Relaxed crystal structures

Sn2SbO6 (P-6c2), relaxed in r2SCAN+rVV10:
{"group": "P-6c2", "cell": {"a": 5.246, "c": 9.82}, "sites": [["Sn", "2a", 0, 0, 0], ["Sn", "2d", "1/3", "2/3", 0.25], ["Sb", "2e", "2/3", "1/3", 0], ["O", "12l", 0.343, 0.0198, 0.1113]]}

Sn2SbO6 (C2/c), relaxed in r2SCAN+rVV10:
{"group": "C2/c", "cell": {"a": 33.005, "b": 4.81, "c": 5.604, "beta": 90.05}, "sites": [["Sn", "4c", 0.25, 0.25, 0], ["Sn", "8f", 0.3305, 0.25, 0.6833], ["Sb", "8f", 0.4119, 0.2537, 0.3631], ["Sn", "4e", 0.5, 0.233, 0.75], ["O", "8f", 0.2741, 0.5648, 0.2012], ["O", "8f", 0.3065, 0.9332, 0.482], ["O", "8f", 0.3542, 0.5811, 0.8754], ["O", "8f", 0.3864, 0.9453, 0.1592], ["O", "8f", 0.4277, 0.5559, 0.5763], ["O", "8f", 0.4628, 0.077, 0.4192]]}

Sn2SbO6 (P-1), relaxed in r2SCAN+rVV10:
{"group": "P-1", "cell": {"a": 16.554, "b": 4.82, "c": 5.596, "alpha": 90.09, "beta": 89.7, "gamma": 98.53}, "sites": [["Sn", "1e", 0.5, 0.5, 0], ["Sn", "1f", 0.5, 0, 0.5], ["Sn", "2i", 0.662, 0.5817, 0.6806], ["Sn", "2i", 0.6624, 0.0853, 0.18], ["Sb", "2i", 0.8244, 0.6699, 0.3552], ["Sn", "2i", 0.8244, 0.1508, 0.85], ["Sb", "2i", 0.0029, 0.7146, 0.7592], ["O", "2i", 0.5488, 0.8398, 0.2008], ["O", "2i", 0.548, 0.7082, 0.6993], ["O", "2i", 0.6138, 0.2422, 0.4799], ["O", "2i", 0.6135, 0.3731, 0.9794], ["O", "2i", 0.7077, 0.9272, 0.877], ["O", "2i", 0.7104, 0.7855, 0.3754], ["O", "2i", 0.7757, 0.336, 0.1587], ["O", "2i", 0.7755, 0.4514, 0.6495], ["O", "2i", 0.8667, 0.9797, 0.5615], ["O", "2i", 0.8659, 0.8729, 0.075], ["O", "2i", 0.9299, 0.5367, 0.418], ["O", "2i", 0.9349, 0.3796, 0.9187]]}

Sn2SbO6 (P-1), relaxed in r2SCAN+rVV10:
{"group": "P-1", "cell": {"a": 33.206, "b": 4.81, "c": 5.597, "alpha": 90.05, "beta": 90.04, "gamma": 98.41}, "sites": [["Sn", "1a", 0, 0, 0], ["Sn", "1g", 0, 0.5, 0.5], ["Sn", "2i", 0.0808, 0.0816, 0.6828], ["Sn", "2i", 0.0809, 0.5819, 0.1827], ["Sn", "2i", 0.1616, 0.1643, 0.3653], ["Sn", "2i", 0.1616, 0.6628, 0.8651], ["Sn", "2i", 0.2425, 0.2439, 0.0495], ["Sn", "2i", 0.2427, 0.7477, 0.5486], ["Sn", "2i", 0.3236, 0.8125, 0.2225], ["Sb", "2i", 0.3234, 0.3309, 0.7268], ["Sb", "2i", 0.412, 0.3705, 0.1281], ["Sb", "2i", 0.4103, 0.9436, 0.6191], ["Sb", "1d", 0.5, 0, 0], ["Sb", "1h", 0.5, 0.5, 0.5], ["O", "2i", 0.0244, 0.3366, 0.2034], ["O", "2i", 0.0244, 0.2127, 0.7034], ["O", "2i", 0.0565, 0.7452, 0.4794], ["O", "2i", 0.0565, 0.8691, 0.9794], ["O", "2i", 0.1051, 0.4186, 0.8858], ["O", "2i", 0.1052, 0.2944, 0.3861], ["O", "2i", 0.1374, 0.8261, 0.1626], ["O", "2i", 0.1374, 0.9512, 0.6622], ["O", "2i", 0.1862, 0.5015, 0.5681], ["O", "2i", 0.1858, 0.3725, 0.0663], ["O", "2i", 0.2183, 0.9059, 0.8468], ["O", "2i", 0.2182, 0.0351, 0.3467], ["O", "2i", 0.2654, 0.5888, 0.2471], ["O", "2i", 0.2668, 0.4487, 0.7459], ["O", "2i", 0.2991, 0.9981, 0.5294], ["O", "2i", 0.2991, 0.1115, 0.0196], ["O", "2i", 0.3449, 0.6384, 0.9359], ["O", "2i", 0.3442, 0.5343, 0.4482], ["O", "2i", 0.376, 0.1953, 0.7911], ["O", "2i", 0.3785, 0.0433, 0.2934], ["O", "2i", 0.4443, 0.1061, 0.9556], ["O", "2i", 0.4441, 0.2827, 0.4581], ["O", "2i", 0.4796, 0.6915, 0.7792], ["O", "2i", 0.479, 0.7654, 0.2786]]}

Sn2SbO6 (P21), relaxed in r2SCAN+rVV10:
{"group": "P2_1", "cell": {"a": 5.621, "b": 32.925, "c": 4.795, "beta": 90.11}, "sites": [["Sn", "2a", 0.3716, 0, 0.0045], ["Sn", "2a", 0.8718, 0, 0.5051], ["Sn", "2a", 0.056, 0.0807, 0.0046], ["Sn", "2a", 0.5552, 0.0806, 0.506], ["Sn", "2a", 0.2404, 0.1616, 0.495], ["Sn", "2a", 0.6883, 0.9192, 0.0061], ["Sn", "2a", 0.1873, 0.9194, 0.5029], ["Sn", "2a", 0.0144, 0.8385, -0.0114], ["Sb", "2a", 0.7385, 0.1619, 0.0075], ["Sb", "2a", 0.5094, 0.8387, 0.508], ["Sb", "2a", 0.3827, 0.2531, 0.9658], ["Sb", "2a", 0.9019, 0.2491, 0.5368], ["O", "2a", 0.5756, 0.0245, 0.3171], ["O", "2a", 0.0732, 0.0242, 0.1896], ["O", "2a", 0.853, 0.0567, 0.6904], ["O", "2a", 0.3528, 0.0566, 0.8197], ["O", "2a", 0.2542, 0.1036, 0.3263], ["O", "2a", 0.7549, 0.1054, 0.1856], ["O", "2a", 0.5359, 0.1367, 0.7037], ["O", "2a", 0.0251, 0.1375, 0.8124], ["O", "2a", 0.9484, 0.1827, 0.2969], ["O", "2a", 0.4562, 0.1809, 0.1897], ["O", "2a", 0.7187, 0.2152, 0.816], ["O", "2a", 0.2167, 0.2178, 0.6713], ["O", "2a", 0.1713, 0.9762, 0.6878], ["O", "2a", 0.669, 0.9759, 0.8184], ["O", "2a", 0.8904, 0.9437, 0.3187], ["O", "2a", 0.3906, 0.9436, 0.1894], ["O", "2a", 0.4922, 0.8956, 0.6806], ["O", "2a", -0.0097, 0.8968, 0.8256], ["O", "2a", 0.216, 0.8629, 0.3148], ["O", "2a", 0.7068, 0.8629, 0.1982], ["O", "2a", 0.7906, 0.8184, 0.6865], ["O", "2a", 0.3058, 0.8183, 0.8009], ["O", "2a", 0.9448, 0.7831, 0.1556], ["O", "2a", 0.4478, 0.786, 0.3248]]}

Sn2SbO6 (P-1), relaxed in r2SCAN+rVV10:
{"group": "P-1", "cell": {"a": 17.024, "b": 4.766, "c": 5.657, "alpha": 90.28, "beta": 79.87, "gamma": 98.38}, "sites": [["Sn", "1e", 0.5, 0.5, 0], ["Sn", "1f", 0.5, 0, 0.5], ["Sn", "2i", 0.6606, 0.5836, 0.6014], ["Sn", "2i", 0.6602, 0.0845, 0.1006], ["Sb", "2i", 0.8216, 0.6706, 0.1985], ["Sn", "2i", 0.8214, 0.1593, 0.704], ["Sb", "2i", 0.0105, 0.7236, 0.7295], ["O", "2i", 0.5486, 0.8369, 0.1797], ["O", "2i", 0.5479, 0.7121, 0.6785], ["O", "2i", 0.6123, 0.2461, 0.4217], ["O", "2i", 0.612, 0.3713, 0.9212], ["O", "2i", 0.7059, 0.9286, 0.7768], ["O", "2i", 0.7093, 0.7918, 0.2766], ["O", "2i", 0.7707, 0.3435, 0.022], ["O", "2i", 0.7732, 0.4497, 0.5109], ["O", "2i", 0.859, 0.877, 0.9015], ["O", "2i", 0.8626, 0.982, 0.3892], ["O", "2i", 0.9266, 0.531, 0.1285], ["O", "2i", 0.9346, 0.3834, 0.6158]]}

Sn2SbO6 (P-1), no spin, relaxed in r2SCAN+rVV10:
{"group": "P-1", "cell": {"a": 16.653, "b": 4.747, "c": 5.676, "alpha": 89.83, "beta": 95.25, "gamma": 98.79}, "sites": [["Sn", "1e", 0.5, 0.5, 0], ["Sn", "1f", 0.5, 0, 0.5], ["Sn", "2i", 0.6606, 0.5834, 0.7215], ["Sn", "2i", 0.6615, 0.0884, 0.2229], ["Sb", "2i", 0.8229, 0.6755, 0.0877], ["Sn", "2i", 0.8227, 0.1563, 0.5978], ["Sb", "2i", 0.0114, 0.7285, 0.734], ["O", "2i", 0.5538, 0.8112, 0.2417], ["O", "2i", 0.5539, 0.7474, 0.7429], ["O", "2i", 0.6063, 0.2879, 0.479], ["O", "2i", 0.6063, 0.3249, -0.0206], ["O", "2i", 0.7122, 0.8946, 0.5166], ["O", "2i", 0.7144, 0.8287, 0.0197], ["O", "2i", 0.7696, 0.3691, 0.2965], ["O", "2i", 0.7687, 0.4247, 0.804], ["O", "2i", 0.8687, 0.9556, 0.8705], ["O", "2i", 0.8677, 0.9202, 0.3533], ["O", "2i", 0.9251, 0.5218, 0.0694], ["O", "2i", 0.9334, 0.3919, 0.5623]]}

Sn2SbO6 (Cc), relaxed in r2SCAN+rVV10:
{"group": "Cc", "cell": {"a": 32.83, "b": 4.779, "c": 5.642, "beta": 89.87}, "sites": [["Sn", "4a", 0.25, 0.2497, 0], ["Sn", "4a", 0.331, 0.2494, 0.6846], ["Sn", "4a", 0.1688, 0.255, 0.3147], ["Sn", "4a", 0.0888, 0.2401, 0.6443], ["Sb", "4a", 0.4129, 0.2564, 0.3665], ["Sb", "4a", 0.5036, 0.224, 0.7946], ["O", "4a", 0.2757, 0.5581, 0.2075], ["O", "4a", 0.3077, 0.9335, 0.4829], ["O", "4a", 0.3558, 0.5791, 0.8796], ["O", "4a", 0.3881, 0.9427, 0.1636], ["O", "4a", 0.4297, 0.5604, 0.5778], ["O", "4a", 0.4651, 0.0917, 0.4196], ["O", "4a", 0.2261, 0.9403, 0.7946], ["O", "4a", 0.1954, 0.5491, 0.5291], ["O", "4a", 0.1451, 0.9537, 0.1009], ["O", "4a", 0.1149, 0.5311, 0.8608], ["O", "4a", 0.0625, 1.0079, 0.385], ["O", "4a", 0.0338, 0.4487, 0.5887]]}

Sn2SbO6 (P3), relaxed in r2SCAN+rVV10:
{"group": "P3", "cell": {"a": 5.307, "c": 9.253}, "sites": [["Sn", "1b", "1/3", "2/3", 0], ["Sb", "1c", "2/3", "1/3", -0.0031], ["Sn", "1a", 0, 0, 0.2406], ["Sn", "1b", "1/3", "2/3", 0.4771], ["Sn", "1c", "2/3", "1/3", 0.4753], ["Sb", "1a", 0, 0, 0.7207], ["O", "3d", 0.3395, 0.0117, 0.1165], ["O", "3d", 0.6662, -0.0017, 0.3594], ["O", "3d", 0.3465, 0.0007, 0.5952], ["O", "3d", 0.6289, 0.0078, 0.8831]]}

Sn2SbO6 (C2), relaxed in r2SCAN+rVV10:
{"group": "C2", "cell": {"a": 32.747, "b": 4.822, "c": 5.592, "beta": 89.83}, "sites": [["Sn", "4c", 0.25, 0.2515, 0.2501], ["Sn", "4c", 0.331, 0.25, 0.9318], ["Sn", "4c", 0.3312, 0.7534, 0.4305], ["Sb", "4c", 0.412, 0.2555, 0.606], ["Sn", "4c", 0.4123, 0.7365, 0.1028], ["Sb", "2a", 0.5, 0.2023, 0], ["Sb", "2b", 0.5, 0.7777, 0.5], ["O", "4c", 0.2744, 0.5658, 0.4512], ["O", "4c", 0.274, 0.4341, 0.9491], ["O", "4c", 0.3069, 0.9357, 0.7302], ["O", "4c", 0.3068, 0.067, 0.2306], ["O", "4c", 0.3538, 0.573, 0.1276], ["O", "4c", 0.3552, 0.4294, 0.6267], ["O", "4c", 0.3878, 0.9455, 0.4109], ["O", "4c", 0.3878, 0.0613, 0.9006], ["O", "4c", 0.4336, 0.5415, 0.8146], ["O", "4c", 0.4326, 0.435, 0.3255], ["O", "4c", 0.465, 0.0695, 0.6689], ["O", "4c", 0.4674, 0.9109, 0.1723]]}

Sn2SbO6 (P21/c), relaxed in r2SCAN+rVV10:
{"group": "P2_1/c", "cell": {"a": 5.596, "b": 4.821, "c": 33.183, "beta": 99.4}, "sites": [["Sn", "4e", 0.0111, 0.2423, 0.3312], ["Sn", "4e", 0.2381, 0.7403, 0.5878], ["Sn", "4e", 0.2497, 0.2445, 0.25], ["Sn", "4e", 0.4885, 0.2458, 0.169], ["Sb", "4e", 0.2394, 0.2132, 0.4985], ["Sb", "4e", 0.2673, 0.7406, 0.4122], ["O", "4e", 0.0076, 0.559, 0.433], ["O", "4e", 0.0246, 0.5698, 0.7256], ["O", "4e", 0.0466, 0.0497, 0.3879], ["O", "4e", 0.114, 0.5872, 0.0326], ["O", "4e", 0.2135, 0.0708, 0.6932], ["O", "4e", 0.2304, 0.5669, 0.3552], ["O", "4e", 0.2694, 0.5766, 0.6462], ["O", "4e", 0.2863, 0.0603, 0.3069], ["O", "4e", 0.3829, 0.5726, 0.9649], ["O", "4e", 0.4629, 0.0659, 0.6123], ["O", "4e", 0.4729, 0.5617, 0.274], ["O", "4e", 0.4943, 0.0479, 0.9333]]}
